Relaxed surfaces of Nb3Be3C (Fd-3m)

Miller indices refer to the conventional cell with roughly a = 11.0 Å. A slab's termination, or an adsorbate's site, needn't be the most stable one. Unless it was free, the lattice is the bulk crystal's, which may come from another functional.

A (111) slab (24 Be, 8 C and 24 Nb atoms), relaxed in r2SCAN with the first 21 atoms held:
56
Lattice="7.9564 0 0 -3.9782 6.8904 0 0 0 26.2544" pbc="T T F"
Be 0 0 11.06
Be 3.978 0 11.06
Be -1.989 3.445 11.06
C 1.989 3.445 11.06
Be 5.967 1.148 11.735
Nb 0.477 2.572 12.262
Nb 3.501 2.572 12.262
Nb 1.989 5.191 12.262
Be 1.989 0.253 12.368
Be -0.775 5.041 12.368
Be 4.753 5.041 12.368
Nb 4.456 0.276 13.886
Nb 7.479 0.276 13.886
Nb 5.967 2.894 13.886
C 0 2.297 14.309
C 3.978 2.297 14.309
Be -1.989 5.742 14.309
C 1.989 5.742 14.309
Nb 1.989 1.7 14.731
Nb 0.477 4.318 14.731
Nb 3.501 4.318 14.731
Nb 0.499 2.585 7.513
Nb 3.479 2.585 7.513
Nb 1.989 5.165 7.513
C 1.989 1.059 7.641
C -0.077 4.638 7.641
C 4.055 4.638 7.641
Be 5.967 1.148 7.928
Nb -1.989 4.022 8.364
Nb -3.478 6.602 8.364
Nb -0.5 6.602 8.364
Be -0.77 1.852 9.768
Be 4.748 1.852 9.768
Be 1.989 6.631 9.768
Nb 1.989 1.677 9.858
Nb 0.458 4.329 9.858
Nb 3.52 4.329 9.858
Be -1.989 5.742 10.419
Be -1.989 4.263 16.158
Be -3.27 6.481 16.158
Be -0.708 6.481 16.158
Nb -0.491 2.013 16.485
Nb 4.469 2.013 16.485
Nb 1.989 6.309 16.485
Be 1.989 3.445 16.716
Be 1.989 1.113 17.339
Be -0.031 4.611 17.339
Be 4.009 4.611 17.339
Be -1.989 5.742 17.848
C 5.967 1.148 17.956
Nb 4.18 0.116 18.546
Nb 7.755 0.116 18.546
Be 0.865 2.796 18.54
Be 3.113 2.796 18.54
Nb 5.967 3.213 18.546
Be 1.989 4.743 18.54

A (311) slab (48 Be, 16 C and 48 Nb atoms), relaxed in r2SCAN with the first 44 atoms held:
112
Lattice="7.9564 0 0 -3.9782 13.1942 0 0 0 28.3505" pbc="T T F"
Be 1.989 8.061 12.017
Nb -1.989 11.107 12.038
Nb 0.477 12.762 12.072
Nb 3.501 12.762 12.072
Be 0.775 2.165 12.347
Be 3.203 2.165 12.347
Nb 5.967 2.087 12.513
Be 1.989 4.198 12.699
C 5.967 4.198 12.699
C 0 10.795 12.699
C 3.978 10.795 12.699
Nb 5.967 6.309 12.886
Be 0.775 6.231 13.052
Be 3.203 6.231 13.052
Nb -0.477 8.828 13.327
Nb 4.456 8.828 13.327
Be 1.989 0.335 13.382
Nb 1.989 10.483 13.361
Nb -0.477 4.03 14.175
Nb 4.456 4.03 14.175
Be 0 1.199 14.396
Be 3.978 1.199 14.396
Be 1.989 2.531 14.418
C -1.989 7.797 14.396
Be 1.989 7.797 14.396
Be 1.989 13.062 14.374
Nb -0.477 11.563 14.616
Nb 4.456 11.563 14.616
Be 5.967 2.064 15.409
Nb 1.989 5.11 15.43
Nb -0.477 6.765 15.464
Nb 4.456 6.765 15.464
Be 0.775 9.362 15.74
Be 3.203 9.362 15.74
Nb -1.989 9.284 15.905
C 0 4.798 16.092
C 3.978 4.798 16.092
C -1.989 11.395 16.092
Be 1.989 11.395 16.092
Nb 1.989 0.312 16.279
Be 4.753 0.234 16.444
Be 7.181 0.234 16.444
Nb 0.477 2.831 16.72
Nb 3.501 2.831 16.72
Nb 3.487 2.385 7.556
C 1.994 6.644 7.776
Be 5.767 1.226 7.869
Nb 3.908 10.421 8.018
Nb 0.076 10.458 8.029
Be -1.99 11.984 8.014
Be 3.969 13.016 8.046
Be -0.038 13.079 8.046
Be 5.972 6.486 8.105
Nb 5.97 3.879 8.637
Nb 0.447 5.781 8.758
Nb 3.532 5.827 8.756
Be 1.993 0.806 8.923
C 1.988 10.157 8.891
C 0.064 3.676 9.078
C 3.874 3.681 9.083
Be -0.844 8.143 9.228
Be 4.813 8.145 9.233
Nb 1.995 8.019 9.408
Nb 1.988 12.276 9.457
Be -1.993 10.2 9.561
Nb -0.42 1.698 9.816
Be -3.192 12.224 9.828
Be -0.761 12.179 9.837
Nb 4.441 1.699 9.956
Nb 1.932 3.376 9.996
Be 5.963 6.4 10.185
Nb 3.535 10.03 10.645
Nb 0.417 9.98 10.651
C 6.005 0.616 10.956
Be 1.983 5.883 11.024
Be 1.989 0.57 11.14
Nb 4.457 4.344 11.128
Be -0.013 7.181 11.129
Be 3.988 7.192 11.133
Nb -0.505 4.379 11.176
Be -1.987 8.563 11.168
Nb 5.969 4.522 16.724
Be 2 7.527 16.7
Be 5.987 1.863 17.587
Be -1.973 7.072 17.605
Be -0.008 8.446 17.641
Be 3.99 8.449 17.637
Nb -0.445 11.202 17.577
Nb 4.44 11.196 17.588
Be 1.997 9.757 17.709
C 2 1.77 17.875
Nb 0.461 5.607 18.052
Nb 3.505 5.609 18.162
Be -1.957 9.255 18.714
Nb 2 12.237 18.811
Nb 0.445 0.69 18.866
Nb 3.562 0.69 18.874
Be 4.84 3.366 18.946
Be -0.773 3.451 19.055
Be 6.004 5.47 19.12
Nb 1.97 3.416 19.194
Nb 1.963 7.654 19.313
Be 4.833 7.487 19.443
Be -0.801 7.464 19.502
Be 5.979 1.628 19.661
C 0.1 11.926 19.685
C 3.903 11.951 19.698
C 2.016 5.51 19.77
Nb 0.538 9.832 19.896
Nb 3.45 9.868 19.878
Nb -1.98 11.691 19.949
Nb 0.244 5.413 20.665

A (110) slab (36 Be, 12 C and 36 Nb atoms), relaxed in r2SCAN with the first 28 atoms held:
84
Lattice="7.9564 0 0 0 11.252 0 0 0 25.5007" pbc="T T F"
Be 1.989 5.078 11.368
Be 5.967 6.174 11.368
Nb 4.456 1.407 11.666
Nb 7.479 1.407 11.666
Nb 0.477 9.846 11.666
Nb 3.501 9.846 11.666
Be 1.989 2.813 12.143
C 5.967 2.813 12.143
C 1.989 8.439 12.143
Be 5.967 8.439 12.143
Nb 4.456 4.22 12.621
Nb 7.479 4.22 12.621
Nb 0.477 7.033 12.621
Nb 3.501 7.033 12.621
Be 1.989 0.548 12.919
Be 5.967 10.704 12.919
Be 0 0 14.132
Be 3.978 0 14.132
Nb 5.967 2.082 14.132
Be 0.775 2.265 14.132
Be 3.203 2.265 14.132
Nb 1.989 4.895 14.132
C 0 5.626 14.132
C 3.978 5.626 14.132
Nb 5.967 6.357 14.132
Be 4.753 8.987 14.132
Be 7.181 8.987 14.132
Nb 1.989 9.17 14.132
Be 1.989 0.612 7.72
Be 5.967 10.64 7.72
C 5.967 3.025 7.884
Nb 4.256 4.34 7.931
Nb 7.678 4.34 7.931
Nb 0.278 6.912 7.931
Nb 3.7 6.912 7.931
C 1.989 8.227 7.884
Be 1.989 2.768 8.44
Be 5.967 8.484 8.44
Nb 4.492 1.54 8.616
Nb 7.443 1.54 8.616
Nb 0.514 9.712 8.616
Nb 3.465 9.712 8.616
Be 1.989 5.081 9.116
Be 5.967 6.171 9.116
C 0 0 10.073
C 3.978 0 10.073
Nb 5.967 3.575 10.104
Nb 1.989 7.677 10.104
Nb 1.989 0.729 10.171
Be 0.741 3.379 10.219
Be 3.237 3.379 10.219
Be 4.719 7.873 10.219
Be 7.216 7.873 10.219
Nb 5.967 10.523 10.171
Be 0 5.626 10.281
Be 3.978 5.626 10.281
Be 1.989 0.551 15.403
Be 5.967 10.701 15.403
Nb 4.481 4.233 15.626
Nb 7.453 4.233 15.626
Nb 0.503 7.019 15.626
Nb 3.475 7.019 15.626
Be 1.989 2.807 16.015
Be 5.967 8.445 16.015
C 5.967 2.798 16.125
C 1.989 8.454 16.125
Nb 4.461 1.393 16.761
Nb 7.474 1.393 16.761
Be 1.989 5.126 16.8
Be 5.967 6.126 16.8
Nb 0.482 9.859 16.761
Nb 3.496 9.859 16.761
Be 0 5.626 17.688
Be 3.978 5.626 17.688
Be 0.845 3.464 17.777
Be 3.133 3.464 17.777
Be 4.823 7.788 17.777
Be 7.111 7.788 17.777
Nb 5.967 3.52 18.032
Nb 1.989 7.732 18.032
Nb 1.989 0.79 18.097
Nb 5.967 10.462 18.097
C 0 0 18.253
C 3.978 0 18.253

A (311) slab (48 Be, 16 C and 48 Nb atoms), relaxed in r2SCAN with the first 44 atoms held:
112
Lattice="7.9564 0 0 -3.9782 13.1942 0 0 0 28.1517" pbc="T T F"
Be 1.989 0.864 11.818
Nb 5.967 3.91 11.839
Nb 0.477 5.566 11.873
Nb 3.501 5.566 11.873
Be -0.775 8.163 12.148
Be 4.753 8.163 12.148
Nb 1.989 8.084 12.314
C 0 3.598 12.501
C 3.978 3.598 12.501
Be -1.989 10.195 12.501
C 1.989 10.195 12.501
Nb 1.989 12.307 12.687
Be -3.203 12.228 12.853
Be -0.775 12.228 12.853
Nb -0.477 1.631 13.128
Nb 4.456 1.631 13.128
Nb 1.989 3.287 13.162
Be 5.967 6.333 13.184
Nb 0.477 10.028 13.976
Nb 3.501 10.028 13.976
Be 1.989 0.6 14.197
C 5.967 0.6 14.197
Be 1.989 5.865 14.175
Be 0 7.197 14.197
Be 3.978 7.197 14.197
Be -1.989 8.529 14.219
Nb -0.477 4.366 14.418
Nb 4.456 4.366 14.418
Be 1.989 8.061 15.21
Nb -1.989 11.107 15.232
Nb 0.477 12.762 15.266
Nb 3.501 12.762 15.266
Be 0.775 2.165 15.541
Be 3.203 2.165 15.541
Nb 5.967 2.087 15.707
Be 1.989 4.198 15.893
C 5.967 4.198 15.893
C 0 10.795 15.893
C 3.978 10.795 15.893
Nb 5.967 6.309 16.08
Be 0.775 6.231 16.246
Be 3.203 6.231 16.246
Nb -0.477 8.828 16.521
Nb 4.456 8.828 16.521
C -1.989 12.62 7.607
Nb 0.07 3.182 7.836
Nb 3.908 3.182 7.836
Be 1.989 7.013 7.818
Be 5.967 4.692 7.858
Be -0.017 5.765 7.874
Be 3.995 5.765 7.874
Be 1.989 12.441 7.917
Nb 1.989 9.881 8.509
Nb -3.531 11.729 8.588
Nb -0.447 11.729 8.588
C 1.989 2.907 8.698
Be -1.989 6.705 8.752
C -0.073 9.632 8.938
C 4.051 9.632 8.938
Be 4.825 0.908 9.044
Be 7.11 0.908 9.044
Nb 1.989 0.778 9.182
Nb 1.989 5.018 9.244
Be 5.967 2.977 9.385
Nb 0.389 7.662 9.649
Nb 3.589 7.662 9.649
Be -0.768 4.959 9.652
Be 4.746 4.959 9.652
Nb -1.989 9.371 9.84
Be 1.989 12.361 9.994
Nb 0.438 2.776 10.465
Nb 3.54 2.776 10.465
C 1.989 6.624 10.727
Be -1.989 11.864 10.843
Be 5.967 6.568 10.944
Be 0.008 13.168 10.938
Be 3.97 13.168 10.938
Be 5.967 1.357 10.981
Nb 0.46 10.383 11.009
Nb 3.518 10.383 11.009
Be 1.989 0.349 16.497
Nb 1.989 10.521 16.511
Nb -0.455 4.009 17.385
Nb 4.434 4.009 17.385
Be 1.989 7.893 17.404
Be 1.989 13.091 17.41
Be -0.007 1.258 17.454
Be 3.985 1.258 17.454
Be 1.989 2.563 17.516
C -1.989 7.772 17.679
Nb -0.469 11.574 17.931
Nb 4.447 11.574 17.931
Be 5.967 2.039 18.499
Nb 1.989 5.055 18.613
Nb -0.437 6.684 18.682
Nb 4.415 6.684 18.682
Be 0.788 9.415 18.841
Be 3.19 9.415 18.841
Be 1.989 11.472 18.937
Nb -1.989 9.436 18.992
Nb 1.989 0.462 19.126
Be 4.787 0.283 19.327
Be 7.147 0.283 19.327
C 0.09 4.736 19.494
C 3.889 4.736 19.494
Be 1.989 7.628 19.471
Nb 0.541 2.651 19.704
Nb 3.437 2.651 19.704
Nb 5.967 4.484 19.749
C -1.989 11.519 19.838
Nb -0.042 11.386 20.466
Nb 4.02 11.386 20.466

A (211) slab (60 Be, 20 C and 60 Nb atoms), relaxed in r2SCAN with the first 49 atoms held:
140
Lattice="7.9564 0 0 0 19.4891 0 0 0 25.7128" pbc="T T F"
Nb 5.967 2.826 10.881
Nb 5.967 7.698 10.881
C 1.989 0 11.432
Be 5.967 0 11.432
Be 1.989 5.822 11.432
Be 1.989 9.745 11.432
C 5.967 9.745 11.432
Be 1.989 13.667 11.432
Nb 5.967 11.791 11.984
Nb 5.967 16.663 11.984
Be 0.775 11.685 12.133
Be 3.203 11.685 12.133
Nb 0.477 3.67 12.305
Nb 3.501 3.67 12.305
Be 5.967 5.189 12.328
Nb 0.477 18.287 12.305
Nb 3.501 18.287 12.305
Be 0 6.496 12.581
Be 3.978 6.496 12.581
C 0 16.241 12.581
C 3.978 16.241 12.581
Be 1.989 7.804 12.834
Nb 4.456 9.322 12.856
Nb 7.479 9.322 12.856
Nb 4.456 14.195 12.856
Nb 7.479 14.195 12.856
Be 4.753 1.308 13.028
Be 7.181 1.308 13.028
Nb 1.989 1.202 13.178
Nb 1.989 15.819 13.178
C 1.989 3.248 13.729
Be 5.967 3.248 13.729
Be 5.967 7.171 13.729
Be 1.989 12.993 13.729
C 5.967 12.993 13.729
Be 5.967 18.814 13.729
Nb 1.989 5.295 14.28
Nb 1.989 10.167 14.28
Be 4.753 5.189 14.43
Be 7.181 5.189 14.43
Nb 4.456 11.791 14.602
Nb 7.479 11.791 14.602
Nb 4.456 16.663 14.602
Nb 7.479 16.663 14.602
Be 1.989 18.181 14.624
Be 0 0 14.878
Be 3.978 0 14.878
C 0 9.745 14.878
C 3.978 9.745 14.878
Nb 5.967 5.2 7.492
Nb 5.967 10.086 7.586
Be 0.787 5.293 7.835
Be 3.191 5.293 7.835
C 0.109 9.816 7.789
C 3.869 9.816 7.789
Nb 0.549 11.918 7.948
Nb 3.43 11.918 7.948
Nb 0.095 16.708 7.917
Nb 3.883 16.708 7.917
Be 5.967 18.227 8.167
Nb 4.614 2.956 8.257
Nb 7.321 2.956 8.257
Nb 4.428 7.754 8.258
Nb 7.506 7.754 8.258
Be 0.002 19.374 8.38
Be 3.976 19.374 8.38
Be 1.989 1.153 8.519
Nb 1.989 9.437 8.685
Be 4.786 14.252 8.707
Be 7.148 14.252 8.707
C 1.989 16.251 8.682
Nb 1.989 14.035 8.904
C 5.967 6.535 9.069
Be 1.989 6.532 9.237
Be 5.967 12.354 9.217
Be 5.967 0.666 9.277
Be 5.967 16.216 9.379
Nb 1.989 3.7 9.629
Nb 1.989 18.254 9.609
Nb 4.433 10.232 9.996
Nb 7.502 10.232 9.996
Be 4.718 18.157 9.972
Be 7.217 18.157 9.972
Nb 4.435 5.398 10.092
Nb 7.5 5.398 10.092
Be 1.989 11.676 10.122
C 3.993 3.288 10.238
C 7.942 3.288 10.238
Be 4 12.945 10.397
Be 7.934 12.945 10.397
Nb 0.441 15.811 10.416
Nb 3.537 15.811 10.416
Nb 0.458 1.216 10.53
Nb 3.521 1.216 10.53
Be 0.764 7.847 10.706
Be 3.214 7.847 10.706
Be 5.967 14.311 10.652
Be 5.967 1.298 15.107
Nb 0.476 2.813 15.198
Nb 3.502 2.813 15.198
Nb 0.49 7.659 15.152
Nb 3.488 7.659 15.152
Be 0.736 14.332 15.21
Be 3.242 14.332 15.21
Nb 5.967 9.342 15.432
Nb 5.967 14.245 15.449
Be 5.967 6.546 15.812
Be 1.989 16.232 15.824
Be 1.989 0.653 15.867
Be 1.989 12.318 15.877
C 1.989 6.439 16.119
C 5.967 16.266 16.272
Nb 5.967 18.41 16.366
Be 0.84 18.237 16.524
Be 3.139 18.237 16.524
Nb 5.967 3.529 16.567
Be 5.967 11.702 16.795
Be 4.035 13.078 16.836
Be 7.9 13.078 16.836
Nb 0.406 5.203 16.893
Nb 3.572 5.203 16.893
Nb 0.486 10.171 16.945
Nb 3.492 10.171 16.945
Be 1.989 14.251 17.049
Nb 4.244 15.654 17.317
Nb 7.69 15.654 17.317
Nb 4.429 1.032 17.364
Nb 7.506 1.032 17.364
C 4.053 3.165 17.392
C 7.881 3.165 17.392
Be 4.818 7.777 17.38
Be 7.117 7.777 17.38
Nb 1.989 2.811 17.677
Nb 1.989 7.759 17.737
Be 5.967 5.977 17.836
Be 5.967 9.662 17.823
Be 1.989 0.248 17.916
Be 5.967 13.731 17.922
C 5.967 19.447 18.148
C 1.989 9.712 18.241

A (210) slab (60 Be, 20 C and 60 Nb atoms), relaxed in r2SCAN with the first 50 atoms held:
140
Lattice="11.252 0 0 -5.626 12.5801 0 0 0 27.4105" pbc="T T F"
Be 7.891 4.297 11.434
Nb -1.407 8.831 11.516
Be 5.078 7.303 11.712
Nb -0.731 3.145 11.818
Nb 3.544 3.145 11.818
Be -0.548 11.567 11.925
Nb 4.22 10.039 12.12
Be 7.891 1.993 12.202
C 0 1.258 12.447
Be 5.626 1.258 12.447
C -2.813 7.548 12.447
Be 2.813 7.548 12.447
Nb 7.033 9.133 12.422
Nb -1.407 5.963 12.472
Be 3.361 0.523 12.692
Nb 1.407 5.057 12.774
Be 6.174 3.529 12.97
Nb -4.895 11.951 13.076
Nb 2.082 11.951 13.076
Be 0.548 7.793 13.183
Nb 7.033 6.265 13.378
Be -2.265 10.8 13.46
Nb 1.407 2.189 13.73
C 2.813 3.774 13.705
Be 8.439 3.774 13.705
Nb 4.22 5.359 13.68
Be 0 10.064 13.705
C 5.626 10.064 13.705
Nb 9.846 1.283 14.032
Be 2.265 9.329 13.95
Be -0.548 12.335 14.228
Nb -2.082 8.177 14.334
Nb 4.895 8.177 14.334
Be -0.548 4.019 14.441
Nb 4.22 2.491 14.636
Be 2.265 7.026 14.718
Nb 7.033 1.585 14.938
Be 2.813 0 14.963
C 8.439 0 14.963
Be 0 6.29 14.963
C 5.626 6.29 14.963
Nb 4.22 10.995 14.988
Be -2.265 5.555 15.208
Nb -4.22 10.089 15.29
Be 0.548 8.561 15.486
Nb 2.082 4.403 15.592
Nb 6.357 4.403 15.592
Be 0.548 0.245 15.699
Nb 1.407 11.297 15.894
Be 8.987 3.251 15.976
C 5.75 3.707 7.57
Nb 1.603 11.521 7.669
Be -2.901 9.844 7.904
Nb 6.839 7.787 8.041
Nb 6.559 1.936 8.154
Be 9.006 2.881 8.178
Nb 1.882 1.604 8.252
Be 0.685 6.109 8.298
C 8.309 6.338 8.399
Nb 1.505 8.846 8.443
Be 6.275 10.349 8.523
C 0.025 12.551 8.458
Be 9.066 0.714 8.627
Nb -1.468 7.867 8.684
Nb 7.085 4.612 8.938
Nb 4.405 3.957 9.029
Be 5.591 12.475 9.023
Be 2.723 6.239 9.064
Be -3.38 11.784 9.157
Be -0.471 2.185 9.298
Nb 3.635 10.625 9.301
Nb -0.808 10.759 9.277
Nb -1.486 5.052 9.439
Be 5.042 6.522 9.633
C 2.883 2.55 9.743
Nb 4.347 0.939 9.827
Nb 1.424 4.113 9.944
C -0.011 8.848 9.86
Be -3.392 9.532 9.877
Be 8.436 2.449 10.137
Be 5.638 8.845 10.161
Nb 7.031 0.07 10.269
Be 3.373 8.045 10.304
Nb 7.607 6.976 10.496
Nb 0.764 6.962 10.606
Be 6.175 11.075 10.624
Be 6.194 2.768 10.702
Nb 1.442 1.222 10.826
C -0.05 5.046 11.133
Be 3.39 5.782 11.053
C 2.828 11.304 11.139
Nb 9.844 0.305 11.201
Nb 1.384 9.762 11.215
Be 5.635 5.031 11.306
Be -2.814 11.289 11.307
Be 0.032 2.546 16.109
Be 2.807 8.857 16.115
Nb 7.033 7.252 16.219
Nb -1.385 10.39 16.204
C 5.684 2.522 16.294
C -2.818 8.836 16.323
Be 2.251 1.799 16.379
Nb 4.18 6.26 16.55
Be -0.561 4.805 16.668
Be 5.055 9.033 16.743
Nb 4.975 0.597 16.824
Nb 9.315 0.594 16.907
Nb -1.367 7.479 17.143
Be 5.635 11.272 17.238
Be -3.357 12.059 17.154
Be 8.459 5.097 17.296
Nb 4.201 3.447 17.487
C 2.731 4.961 17.601
C -0.008 11.236 17.637
Nb 1.344 6.606 17.658
Be 3.359 10.58 17.67
Be 0.604 1.037 17.823
Nb 7.153 2.537 17.994
Nb 0.762 9.289 18.04
Be 6.125 5.393 18.086
Be 3.426 8.294 18.187
Nb -3.605 9.478 18.229
Nb 1.232 3.579 18.315
Be 2.936 1.308 18.352
Nb 9.878 2.959 18.376
Be 5.602 7.607 18.354
Be 7.824 6.812 18.729
Be 5.052 9.738 18.742
Nb 1.48 12.357 18.666
C 8.652 1.25 19.005
C -0.063 7.547 19.006
Nb -1.592 11.567 19.002
Be 5.01 1.613 19.172
Nb -0.868 5.49 19.17
Nb 3.632 5.854 19.219
Be 7.842 4.662 19.316
Nb 4.439 12.415 19.33
Be 5.612 3.877 19.452
C -2.339 9.938 19.899
Nb -1.739 8.097 20.056

A (331) slab (48 Be, 16 C and 48 Nb atoms), relaxed in r2SCAN with the first 48 atoms held:
112
Lattice="7.9564 0 0 3.9782 17.3405 0 0 0 26.0607" pbc="T T F"
Nb 1.989 4.764 10.927
Be 9.945 16.529 10.994
Be 0.775 2.204 11.53
Be 3.203 2.204 11.53
Nb 4.456 12.887 11.546
Nb 7.479 12.887 11.546
Nb 5.967 2.026 11.572
Nb 3.501 7.192 11.907
Nb 8.434 7.192 11.907
Be 0 0 12.049
Be 3.978 0 12.049
C 1.989 8.67 12.049
Be 5.967 8.67 12.049
Nb 3.501 10.149 12.191
Nb 8.434 10.149 12.191
Nb 5.967 15.314 12.527
Nb 4.456 4.454 12.553
Nb 7.479 4.454 12.553
Be 8.732 15.136 12.569
Be 11.159 15.136 12.569
Be 1.989 0.812 13.105
Nb 9.945 12.576 13.172
Be 1.989 3.194 13.34
C 5.967 3.194 13.34
Be 5.967 6.644 13.324
C 3.978 11.865 13.34
C 7.956 11.865 13.34
Be 9.945 17.085 13.357
Nb 5.967 11.153 13.508
Be 1.989 5.577 13.575
Nb 4.456 1.935 14.127
Nb 7.479 1.935 14.127
Be 4.753 8.593 14.111
Be 7.181 8.593 14.111
Nb 1.989 8.415 14.153
Nb 4.456 13.58 14.489
Nb 7.479 13.58 14.489
Be 3.978 6.389 14.631
Be 7.956 6.389 14.631
C 5.967 15.059 14.631
Be 9.945 15.059 14.631
Nb 4.456 16.537 14.773
Nb 7.479 16.537 14.773
Nb 5.967 4.363 15.108
Nb 3.501 10.842 15.134
Nb 8.434 10.842 15.134
Be 3.203 4.184 15.15
Be 8.732 4.184 15.15
Nb 3.644 9.329 7.713
Nb 8.29 9.329 7.713
C 1.989 7.998 7.829
Be 5.967 7.921 8.456
Be 9.945 11.169 8.522
Be 5.967 10.077 8.77
Nb 3.405 6.685 8.95
Nb 8.53 6.685 8.95
Nb 5.967 12.671 9.124
Be 3.155 12.949 9.24
Be 8.779 12.949 9.24
C 5.967 1.977 9.263
Nb 4.247 0.724 9.551
Nb 7.688 0.724 9.551
Be 1.989 2.335 9.729
Nb 4.534 3.598 9.698
Nb 7.4 3.598 9.698
Be 4.009 10.908 9.743
Be 7.926 10.908 9.743
Nb 9.945 8.932 9.906
Be 4.692 8.744 10.095
Be 7.243 8.744 10.095
Nb 4.172 15.393 10.14
Nb 7.763 15.393 10.14
C 5.967 14.263 10.525
C 3.975 5.446 10.619
C 7.959 5.446 10.619
Nb 5.967 6.165 10.586
Be 9.945 11.726 10.7
Be 1.989 0.272 10.86
Be 5.967 10.732 10.918
Be 9.945 14.028 10.959
Nb 1.989 1.622 15.636
Be 5.967 7.209 15.658
Be 9.945 12.923 15.739
Be 5.967 9.541 15.778
Be 1.989 6.116 15.907
Be 5.967 11.959 15.946
C 9.945 9.567 16.009
Nb 5.967 0.137 16.117
C 3.921 0.817 16.073
C 8.014 0.817 16.073
Be 8.809 14.854 16.476
Be 11.082 14.854 16.476
Nb 3.55 8.245 16.695
Nb 8.385 8.245 16.695
Nb 5.967 14.57 16.723
Nb 4.499 2.645 16.945
Nb 7.436 2.645 16.945
Be 3.984 12.699 16.939
Be 7.951 12.699 16.939
Be 1.989 4.15 17.115
Nb 4.478 5.609 17.198
Nb 7.457 5.609 17.198
C 5.967 4.118 17.424
Be 4.85 10.526 17.44
Be 7.085 10.526 17.44
Nb 9.945 10.917 17.591
Be 9.945 13.487 17.747
Be 5.967 12.34 17.989
Nb 5.967 8.015 18.202
Nb 1.989 6.552 18.483
C 3.996 7.225 18.531
C 7.939 7.225 18.531

A (100) slab (24 Be, 8 C and 24 Nb atoms), relaxed in r2SCAN with the first 21 atoms held:
56
Lattice="7.9564 0 0 0 7.9564 0 0 0 25.3569" pbc="T T F"
Nb 5.967 0 10.878
Be 0.775 0 11.061
Be 3.203 0 11.061
Be 1.989 1.989 11.61
C 5.967 1.989 11.61
Be 1.989 5.967 11.61
C 5.967 5.967 11.61
Be 0.775 3.978 12.158
Be 3.203 3.978 12.158
Nb 5.967 3.978 12.341
Nb 4.456 1.512 13.016
Nb 7.479 1.512 13.016
Nb 4.456 6.445 13.016
Nb 7.479 6.445 13.016
Nb 1.989 0 13.691
Be 1.989 2.764 13.874
Be 1.989 5.192 13.874
C 0 0 14.423
C 3.978 0 14.423
Be 0 3.978 14.423
Be 3.978 3.978 14.423
Nb 0.731 2.253 7.531
Nb 3.248 2.253 7.531
Nb 0.731 5.703 7.531
Nb 3.248 5.703 7.531
Nb 5.967 3.978 8.12
Be 5.967 1.156 8.374
Be 5.967 6.801 8.374
C 0.074 3.978 8.598
C 3.904 3.978 8.598
Be 4.064 0 9.016
Be 7.87 0 9.016
Be 1.989 1.188 9.476
Nb 1.989 3.978 9.544
Be 1.989 6.768 9.476
Nb 4.452 2.489 10.146
Nb 7.483 2.489 10.146
Nb 4.452 5.468 10.146
Nb 7.483 5.468 10.146
Be 5.967 2.759 14.84
Be 5.967 5.197 14.84
Nb 5.967 0 15.031
Nb 0.422 1.619 15.881
Nb 3.556 1.619 15.881
Nb 0.422 6.337 15.881
Nb 3.556 6.337 15.881
Nb 1.989 3.978 16.323
Be 4.838 3.978 16.394
Be 7.096 3.978 16.394
Be 5.967 1.901 16.819
Be 5.967 6.055 16.819
C 1.989 1.987 17.223
C 1.989 5.97 17.223
Be 4.847 0 17.358
Be 7.088 0 17.358
Nb 1.989 0 17.802
